Relaxed structures: R-3m PdCoO2(01-15) on Fm-3m CaS(100)

4 cells of PdCoO2(01-15) on 5 of CaS(100), with [2-1-10] along [001]; the film is strained by +0.9% and −1.0% in the plane and +0.2% along its normal. The learned potential PET-MAD placed the film on the substrate, for up to three pairs of terminations. DFT then relaxed up to 6 Å on each side of the interface, with the rest of the substrate held and the rest of the film rigid, and the same atoms of each slab alone.

The interface (35 Ca, 24 Co, 48 O, 24 Pd and 35 S atoms), relaxed in r2SCAN+rVV10:
166
Lattice="4.0193 4.0193 0 -12.0579 8.0386 0 0 0 44.8" pbc="T T F"
S -2.006 2.008 7.252
Ca -4.016 4.017 7.333
Ca 0.003 4.017 7.333
S -6.026 6.027 7.252
S -2.006 6.027 7.252
Ca -12.054 8.036 7.333
Ca -8.035 8.036 7.333
Ca -4.016 8.036 7.333
S -10.045 10.046 7.252
S -6.026 10.046 7.252
S 0 -0.001 10.126
Ca -2.007 2.009 10.092
S -4.019 4.019 10.126
S 0 4.019 10.126
Ca -6.027 6.028 10.092
Ca -2.007 6.028 10.092
S -8.038 8.038 10.126
S -4.019 8.038 10.126
Ca -10.046 10.047 10.092
Ca -6.027 10.048 10.092
Ca 0 0 12.949
S -2.01 2.01 12.949
S 2.01 2.01 12.949
Ca -4.019 4.019 12.949
Ca 0 4.019 12.949
S -6.029 6.029 12.949
S -2.01 6.029 12.949
Ca -8.039 8.039 12.949
Ca -4.019 8.039 12.949
S -6.029 10.048 12.949
S 0 0 15.791
Ca -2.01 2.01 15.791
Ca 2.01 2.01 15.791
S -4.019 4.019 15.791
S 0 4.019 15.791
Ca -6.029 6.029 15.791
Ca -2.01 6.029 15.791
S -8.039 8.039 15.791
S -4.019 8.039 15.791
Ca -6.029 10.048 15.791
Ca 0 0 18.633
S -2.01 2.01 18.633
S 2.01 2.01 18.633
Ca -4.019 4.019 18.633
Ca 0 4.019 18.633
S -6.029 6.029 18.633
S -2.01 6.029 18.633
Ca -8.039 8.039 18.633
Ca -4.019 8.039 18.633
S -6.029 10.048 18.633
Ca -2.021 2.019 21.442
Ca 2.003 2.015 21.439
S -0.007 4.025 21.357
S -8.025 8.024 21.423
S -4.031 4.03 21.53
Ca -6.007 6.005 21.522
Ca -1.999 6.017 21.541
S -4.02 8.038 21.534
Ca -6.043 10.062 21.453
S -8.031 12.05 21.493
Ca 0.08 3.937 24.042
Ca -8.145 8.143 24.138
S -1.984 1.981 24.212
S 1.981 2.036 24.226
Ca -4.016 8.032 24.333
S -6.059 6.056 24.429
S -6.084 10.102 24.393
Ca -4.094 4.09 24.544
S -1.913 5.929 24.493
Ca -8.034 12.052 24.484
Pd -8.641 6.479 26.317
Pd -6.484 8.641 26.32
Pd -2.67 2.676 26.377
Pd -0.745 4.768 26.404
O -7.717 11.738 27.105
O -3.703 5.681 27.203
O -1.659 7.724 27.203
O -9.714 9.717 27.255
Co 0.52 1.515 27.413
Co 2.507 3.501 27.414
Co -5.535 5.537 27.398
O -1.362 1.364 27.504
O 0.576 3.445 27.464
O -7.403 5.396 27.536
O -5.394 7.405 27.536
Co -3.473 7.494 27.463
Pd -8.575 8.576 28.349
Pd -6.575 10.597 28.305
Pd -2.592 4.555 28.381
Pd -0.533 6.614 28.381
O 0.379 1.636 29.245
O 2.385 3.643 29.245
O -5.64 5.642 29.255
O -3.647 7.668 29.294
Co -1.492 1.495 29.368
Co 0.499 3.522 29.358
Co -7.528 5.522 29.391
Co -5.52 7.53 29.391
O -1.383 3.386 29.493
O 0.635 5.405 29.493
O -7.4 7.402 29.491
O -5.406 9.428 29.491
Pd -4.491 4.493 30.387
Pd -2.486 6.507 30.395
Pd -10.521 8.514 30.362
Pd -8.512 10.523 30.362
O -1.595 1.597 31.262
O 0.417 3.604 31.251
O -7.629 5.623 31.272
O -5.62 7.631 31.272
Co -1.463 3.474 31.382
Co 0.547 5.485 31.382
Co -7.499 7.501 31.384
Co -5.491 9.512 31.384
O -3.343 3.345 31.518
O -1.332 5.353 31.515
O -9.379 7.37 31.511
O -7.369 9.381 31.511
Pd -0.438 0.441 32.394
Pd 1.572 2.451 32.394
Pd -6.467 4.461 32.394
Pd -4.457 6.47 32.394
O -1.556 3.568 33.266
O 0.454 5.578 33.266
O -7.585 7.588 33.266
O -5.575 9.597 33.266
Co -3.44 3.439 33.407
Co -1.43 5.449 33.407
Co -9.469 7.459 33.407
Co -7.459 9.468 33.407
O -3.303 5.313 33.531
O -1.294 7.323 33.531
O -9.332 9.333 33.531
O -7.323 11.342 33.531
Pd -0.398 2.412 34.39
Pd 1.611 4.422 34.39
Pd -6.427 6.431 34.39
Pd -4.418 8.441 34.39
O -3.523 3.526 35.299
O -1.513 5.536 35.299
O -9.552 7.545 35.299
O -7.542 9.555 35.299
Co -3.397 5.408 35.438
Co -1.388 7.418 35.438
Co -9.426 9.427 35.438
Co -7.417 11.437 35.438
O 0.758 1.253 35.523
O 2.768 3.263 35.523
O -5.271 5.273 35.523
O -3.261 7.282 35.523
Pd -2.326 2.327 36.375
Pd -0.316 4.337 36.375
Pd -8.355 6.346 36.375
Pd -6.345 8.356 36.375
Co 0.598 1.414 37.335
Co 2.607 3.424 37.335
Co -5.431 5.434 37.335
O -3.555 5.568 37.294
Co -3.422 7.443 37.335
O -1.545 7.577 37.294
O -9.584 9.587 37.294
O -7.574 11.597 37.294
O -1.228 1.229 37.553
O 0.781 3.239 37.553
O -7.257 5.249 37.553
O -5.248 7.258 37.553

The strained slab of R-3m PdCoO2(01-15) alone (24 Co, 48 O and 24 Pd atoms), relaxed in r2SCAN+rVV10:
96
Lattice="4.0193 4.0193 0 -12.0579 8.0386 0 0 0 25.6" pbc="T T F"
Pd -2.654 2.656 7.279
Pd -0.644 4.666 7.279
Pd -8.683 6.675 7.279
Pd -6.673 8.685 7.279
O -3.675 5.687 7.97
O -1.666 7.696 7.97
O -9.704 9.706 7.97
O -7.695 11.716 7.97
O -1.379 1.381 8.221
Co 0.525 1.486 8.166
O 0.63 3.391 8.221
Co 2.534 3.496 8.166
O -7.408 5.4 8.221
Co -5.504 5.506 8.166
O -5.399 7.41 8.221
Co -3.495 7.515 8.166
Pd -2.573 4.584 9.165
Pd -0.564 6.593 9.165
Pd -8.602 8.603 9.165
Pd -6.592 10.613 9.165
O 0.37 1.641 10.002
O 2.38 3.65 10.002
O -5.659 5.66 10.002
O -3.649 7.67 10.002
Co -1.509 1.51 10.119
Co 0.501 3.52 10.119
Co -7.538 5.53 10.119
Co -5.528 7.539 10.119
O -1.384 3.395 10.259
O 0.625 5.405 10.259
O -7.413 7.415 10.259
O -5.404 9.424 10.259
Pd -4.507 4.508 11.142
Pd -2.497 6.517 11.142
Pd -10.536 8.527 11.142
Pd -8.526 10.537 11.142
O -1.6 1.602 12.01
O 0.409 3.611 12.01
O -7.629 5.621 12.01
O -5.62 7.63 12.01
Co -1.472 3.483 12.142
Co 0.538 5.492 12.142
Co -7.501 7.502 12.142
Co -5.491 9.512 12.142
O -3.354 3.355 12.273
O -1.344 5.365 12.273
O -9.383 7.374 12.273
O -7.373 9.384 12.273
Pd -0.446 0.448 13.154
Pd 1.564 2.457 13.154
Pd -6.475 4.467 13.154
Pd -4.465 6.477 13.154
O -1.563 3.575 14.026
O 0.446 5.584 14.026
O -7.592 7.594 14.026
O -5.583 9.604 14.026
Co -3.447 3.446 14.166
Co -1.438 5.455 14.166
Co -9.476 7.465 14.166
Co -7.467 9.475 14.166
O -3.311 5.32 14.29
O -1.302 7.329 14.29
O -9.34 9.339 14.29
O -7.33 11.349 14.29
Pd -0.406 2.418 15.15
Pd 1.603 4.428 15.15
Pd -6.435 6.437 15.15
Pd -4.426 8.447 15.15
O -3.531 3.532 16.059
O -1.521 5.542 16.059
O -9.56 7.552 16.059
O -7.55 9.561 16.059
Co -3.405 5.414 16.198
Co -1.395 7.424 16.198
Co -9.434 9.433 16.198
Co -7.424 11.443 16.198
O 0.75 1.26 16.282
O 2.76 3.269 16.282
O -5.279 5.279 16.282
O -3.269 7.288 16.282
Pd -2.334 2.333 17.135
Pd -0.324 4.343 17.135
Pd -8.363 6.353 17.135
Pd -6.353 8.362 17.135
Co 0.59 1.421 18.095
Co 2.599 3.43 18.095
Co -5.439 5.44 18.095
O -3.563 5.574 18.054
Co -3.43 7.449 18.095
O -1.553 7.584 18.054
O -9.592 9.593 18.054
O -7.582 11.603 18.054
O -1.236 1.236 18.313
O 0.774 3.245 18.313
O -7.265 5.255 18.313
O -5.255 7.264 18.313

The interface (35 Ca, 24 Co, 48 O, 24 Pd and 35 S atoms), relaxed in r2SCAN+rVV10:
166
Lattice="4.0193 4.0193 0 -12.0579 8.0386 0 0 0 44.8" pbc="T T F"
S -2.006 2.008 7.282
S -6.026 6.027 7.282
S -2.006 6.027 7.282
S -10.045 10.046 7.282
S -6.026 10.046 7.282
Ca -4.016 4.017 7.363
Ca 0.003 4.017 7.363
Ca -12.054 8.036 7.363
Ca -8.035 8.036 7.363
Ca -4.016 8.036 7.363
Ca -2.007 2.009 10.122
Ca -6.027 6.028 10.122
Ca -2.007 6.028 10.122
Ca -10.046 10.047 10.122
Ca -6.027 10.048 10.122
S 0 -0.001 10.156
S -4.019 4.019 10.156
S 0 4.019 10.156
S -8.038 8.038 10.156
S -4.019 8.038 10.156
Ca 0 0 12.979
S -2.01 2.01 12.979
S 2.01 2.01 12.979
Ca -4.019 4.019 12.979
Ca 0 4.019 12.979
S -6.029 6.029 12.979
S -2.01 6.029 12.979
Ca -8.039 8.039 12.979
Ca -4.019 8.039 12.979
S -6.029 10.048 12.979
S 0 0 15.821
Ca -2.01 2.01 15.821
Ca 2.01 2.01 15.821
S -4.019 4.019 15.821
S 0 4.019 15.821
Ca -6.029 6.029 15.821
Ca -2.01 6.029 15.821
S -8.039 8.039 15.821
S -4.019 8.039 15.821
Ca -6.029 10.048 15.821
Ca 0 0 18.663
S -2.01 2.01 18.663
S 2.01 2.01 18.663
Ca -4.019 4.019 18.663
Ca 0 4.019 18.663
S -6.029 6.029 18.663
S -2.01 6.029 18.663
Ca -8.039 8.039 18.663
Ca -4.019 8.039 18.663
S -6.029 10.048 18.663
Ca 1.964 2 21.447
S -8.064 12.026 21.447
Ca -2.034 2.029 21.506
S -3.998 4.032 21.476
Ca -5.99 6.022 21.522
Ca -2.013 6.066 21.496
S -4.014 8.066 21.5
Ca -6.003 10.023 21.482
S -0.011 4.028 21.573
S -8.038 8.041 21.573
Ca 4.016 4.017 24.151
S 1.878 1.944 24.292
S -2.003 1.993 24.296
Ca -3.86 3.952 24.343
S -2.114 6.261 24.277
S -6.021 10.044 24.255
S -5.826 5.946 24.368
Ca -8.056 8.088 24.495
Ca -4.102 8.196 24.465
Ca 0.038 4.012 24.69
O -4.931 3.35 26.482
O -3.089 5.189 26.502
O -11.056 7.428 26.484
Co -4.982 5.242 26.571
Co -2.753 7.033 26.582
Co -10.803 9.289 26.611
O -8.909 9.361 26.602
O -0.656 1.064 26.743
O -6.826 4.952 26.735
O -4.685 7.093 26.713
O 1.305 3.137 26.778
Co -8.835 11.22 26.758
Pd -5.878 10.269 27.594
Pd -1.931 4.183 27.701
Pd 0.154 6.261 27.688
Pd -7.868 8.224 27.77
O 1.093 1.286 28.497
O -4.966 5.263 28.477
O -2.945 7.26 28.479
Co -0.778 1.169 28.614
Co 1.213 3.178 28.633
O 3.097 3.324 28.564
Co -6.846 5.106 28.589
Co -4.811 7.147 28.583
O -4.713 9.04 28.733
O -0.663 3.048 28.763
O 1.341 5.057 28.768
O -6.691 6.997 28.76
Pd -1.8 6.142 29.635
Pd -9.835 8.159 29.641
Pd -3.827 4.145 29.652
Pd -7.803 10.188 29.66
O -0.888 1.245 30.52
O 1.119 3.251 30.527
O -6.922 5.236 30.505
O -4.909 7.246 30.499
Co -0.759 3.121 30.641
Co 1.253 5.13 30.641
Co -6.785 7.109 30.631
Co -4.782 9.127 30.625
O -2.65 2.996 30.778
O -0.634 5.002 30.774
O -8.677 6.994 30.77
O -6.662 9.004 30.772
Pd -5.769 4.099 31.648
Pd -3.759 6.109 31.648
Pd -11.798 8.119 31.648
Pd -9.788 10.128 31.648
O -0.856 3.205 32.527
O 1.154 5.214 32.527
O -6.885 7.224 32.527
O -4.875 9.234 32.527
Co -2.74 3.076 32.657
Co -0.73 5.085 32.657
Co -8.769 7.095 32.657
Co -6.759 9.105 32.657
O -2.61 4.956 32.796
O -0.6 6.965 32.796
O -8.639 8.975 32.796
O -6.629 10.985 32.796
Pd 0.301 2.049 33.653
Pd 2.311 4.059 33.653
Pd -5.728 6.069 33.653
Pd -3.718 8.078 33.653
O -2.824 3.163 34.54
O -0.814 5.172 34.54
O -8.853 7.182 34.54
O -6.843 9.192 34.54
Co -2.699 5.045 34.685
Co -0.689 7.055 34.685
Co -8.727 9.064 34.685
Co -6.718 11.074 34.685
O -4.581 4.918 34.809
O -2.571 6.927 34.809
O -10.61 8.937 34.809
O -8.6 10.947 34.809
Pd -1.629 1.968 35.63
Pd 0.381 3.978 35.63
Pd -7.658 5.987 35.63
Pd -5.648 7.997 35.63
O -2.828 5.176 36.584
O -0.818 7.185 36.584
O -8.857 9.195 36.584
O -6.848 11.205 36.584
Co -4.733 5.071 36.65
Co -2.724 7.08 36.65
Co -10.762 9.09 36.65
Co -8.753 11.1 36.65
O -0.532 0.868 36.857
O 1.477 2.878 36.857
O -6.561 4.887 36.857
O -4.552 6.897 36.857
Pd -1.551 3.905 37.513
Pd 0.458 5.915 37.513
Pd -7.58 7.924 37.513
Pd -5.57 9.934 37.513

The strained slab of R-3m PdCoO2(01-15) alone (24 Co, 48 O and 24 Pd atoms), relaxed in r2SCAN+rVV10:
96
Lattice="4.0193 4.0193 0 -12.0579 8.0386 0 0 0 25.6" pbc="T T F"
O -2.982 5.331 7.31
O -0.973 7.341 7.31
O -9.011 9.35 7.31
O -7.002 11.36 7.31
Co -4.813 5.152 7.504
Co -2.804 7.162 7.504
Co -10.842 9.171 7.504
Co -8.833 11.181 7.504
O -0.668 1.007 7.553
O 1.341 3.017 7.553
O -6.698 5.026 7.553
O -4.688 7.036 7.553
Pd -1.876 4.223 8.468
Pd 0.134 6.233 8.468
Pd -7.904 8.242 8.468
Pd -5.895 10.252 8.468
O 1.077 1.271 9.324
O 3.087 3.281 9.324
O -4.952 5.29 9.324
O -2.943 7.3 9.324
Co -0.803 1.141 9.41
Co 1.207 3.15 9.41
Co -6.832 5.16 9.41
Co -4.822 7.169 9.41
O -0.678 3.026 9.553
O 1.332 5.035 9.553
O -6.707 7.045 9.553
O -4.697 9.054 9.553
Pd -3.802 4.139 10.447
Pd -1.792 6.148 10.447
Pd -9.83 8.158 10.447
Pd -7.821 10.168 10.447
O -0.896 1.233 11.316
O 1.114 3.243 11.316
O -6.925 5.252 11.316
O -4.915 7.262 11.316
Co -0.762 3.109 11.434
Co 1.247 5.119 11.434
Co -6.791 7.128 11.434
Co -4.782 9.138 11.434
O -2.647 2.984 11.573
O -0.638 4.994 11.573
O -8.676 7.003 11.573
O -6.667 9.013 11.573
Pd -5.773 4.101 12.448
Pd -3.763 6.111 12.448
Pd -11.802 8.121 12.448
Pd -9.792 10.13 12.448
O -0.86 3.207 13.327
O 1.149 5.216 13.327
O -6.889 7.226 13.327
O -4.879 9.236 13.327
Co -2.744 3.078 13.458
Co -0.734 5.087 13.458
Co -8.773 7.097 13.458
Co -6.763 9.107 13.458
O -2.614 4.958 13.597
O -0.605 6.967 13.597
O -8.643 8.977 13.597
O -6.634 10.987 13.597
Pd 0.297 2.051 14.454
Pd 2.306 4.061 14.454
Pd -5.732 6.071 14.454
Pd -3.723 8.08 14.454
O -2.828 3.165 15.341
O -0.818 5.174 15.341
O -8.857 7.184 15.341
O -6.847 9.194 15.341
Co -2.703 5.047 15.485
Co -0.693 7.057 15.485
Co -8.732 9.066 15.485
Co -6.722 11.076 15.485
O -4.585 4.92 15.61
O -2.575 6.929 15.61
O -10.614 8.939 15.61
O -8.604 10.949 15.61
Pd -1.633 1.97 16.431
Pd 0.377 3.98 16.431
Pd -7.662 5.989 16.431
Pd -5.652 7.999 16.431
O -2.833 5.178 17.384
O -0.823 7.187 17.384
O -8.861 9.197 17.384
O -6.852 11.207 17.384
Co -4.738 5.073 17.451
Co -2.728 7.082 17.451
Co -10.767 9.092 17.451
Co -8.757 11.102 17.451
O -0.537 0.87 17.657
O 1.473 2.88 17.657
O -6.566 4.889 17.657
O -4.556 6.899 17.657
Pd -1.555 3.907 18.313
Pd 0.454 5.917 18.313
Pd -7.584 7.926 18.313
Pd -5.575 9.936 18.313
